Relaxed surfaces of InNCo3 (Pm-3m)

Miller indices refer to the conventional cell with roughly a = 3.9 Å. A slab's termination, or an adsorbate's site, needn't be the most stable one. Unless it was free, the lattice is the bulk crystal's, which may come from another functional.

A (100) slab (6 Co, 2 In and 2 N atoms, net moment 6.4 μB), relaxed in RPBE with the first 5 atoms held:
10
Lattice="3.8811 0 0 0 3.8811 0 0 0 20.1617" pbc="T T F"
In 0 0 5.659
Co 1.941 1.941 6.047
Co 1.941 0 7.861
Co 0 1.941 7.861
N 1.941 1.941 7.861
In 0 0 9.8
Co 1.941 1.941 9.828
Co 1.941 0 11.672
Co 0 1.941 11.672
N 1.941 1.941 11.789

A (100) slab with O added as an adsorbate (12 Co, 4 In, 4 N and 1 O atoms, net moment 14 μB), relaxed in RPBE with the first 10 atoms held:
21
Lattice="3.8811 3.8811 0 -3.8811 3.8811 0 0 0 20.1617" pbc="T T F"
N -1.941 1.941 5.89
N 1.941 1.941 5.89
Co 0 1.941 6.003
Co -1.941 3.881 6.003
Co 1.941 3.881 6.003
Co 0 5.822 6.003
In 0 0 7.861
Co -1.941 1.941 7.861
Co 1.941 1.941 7.861
In 0 3.881 7.861
Co 1.929 3.881 9.716
N -1.924 1.938 9.808
Co -1.939 3.881 9.823
N -1.924 5.824 9.808
Co 0.018 1.942 9.864
Co 0.018 5.82 9.864
Co 1.96 2.247 11.645
Co 1.96 5.515 11.645
In -3.459 3.881 12.143
In -0.235 3.881 12.132
O 2.185 3.881 12.761

A (100) slab with O added as an adsorbate (12 Co, 4 In, 4 N and 1 O atoms, net moment 13.1 μB), relaxed in RPBE with the first 10 atoms held:
21
Lattice="3.8811 3.8811 0 -3.8811 3.8811 0 0 0 20.1617" pbc="T T F"
N -1.941 1.941 5.89
N 1.941 1.941 5.89
Co 0 1.941 6.003
Co -1.941 3.881 6.003
Co 1.941 3.881 6.003
Co 0 5.822 6.003
In 0 0 7.861
Co -1.941 1.941 7.861
Co 1.941 1.941 7.861
In 0 3.881 7.861
N -1.936 1.945 9.814
Co 0.008 1.933 9.798
N 1.935 1.935 9.787
Co -1.948 3.889 9.798
Co 1.948 3.885 9.842
Co 0.004 5.829 9.842
Co -1.883 1.998 11.595
Co 1.962 1.962 11.665
In 0.04 3.921 12.012
In 0.053 0.053 12.119
O 2.578 2.578 13.194

A (100) slab (12 Co, 4 In and 4 N atoms, net moment 13 μB), relaxed in RPBE with the first 10 atoms held:
20
Lattice="3.8811 3.8811 0 -3.8811 3.8811 0 0 0 20.1617" pbc="T T F"
N -1.941 1.941 5.89
N 1.941 1.941 5.89
Co 0 1.941 6.003
Co -1.941 3.881 6.003
Co 1.941 3.881 6.003
Co 0 5.822 6.003
In 0 0 7.861
Co -1.941 1.941 7.861
Co 1.941 1.941 7.861
In 0 3.881 7.861
N -1.941 1.941 9.812
Co 0 1.941 9.819
N 1.94 1.941 9.812
Co -1.941 3.881 9.82
Co 1.94 3.881 9.818
Co 0 5.822 9.819
Co 1.94 1.942 11.629
Co 1.94 5.82 11.629
In -3.88 3.881 12.02
In -0.001 3.881 12.02

A (100) slab with CO added as an adsorbate (1 C, 12 Co, 4 In, 4 N and 1 O atoms, net moment 11.3 μB), relaxed in RPBE with the first 10 atoms held:
22
Lattice="3.8811 3.8811 0 -3.8811 3.8811 0 0 0 20.1617" pbc="T T F"
N -1.941 1.941 5.89
N 1.941 1.941 5.89
Co 0 1.941 6.003
Co -1.941 3.881 6.003
Co 1.941 3.881 6.003
Co 0 5.822 6.003
In 0 0 7.861
Co -1.941 1.941 7.861
Co 1.941 1.941 7.861
In 0 3.881 7.861
N -1.941 1.941 9.807
Co 0.009 1.941 9.803
N 1.941 1.941 9.83
Co -1.941 3.891 9.804
Co 1.941 3.872 9.803
Co -0.009 5.822 9.803
Co 1.941 5.821 11.59
Co 1.941 1.942 11.77
In 0.001 0 11.89
In -0.001 3.882 11.89
C 1.941 1.941 13.533
O 1.941 1.942 14.702
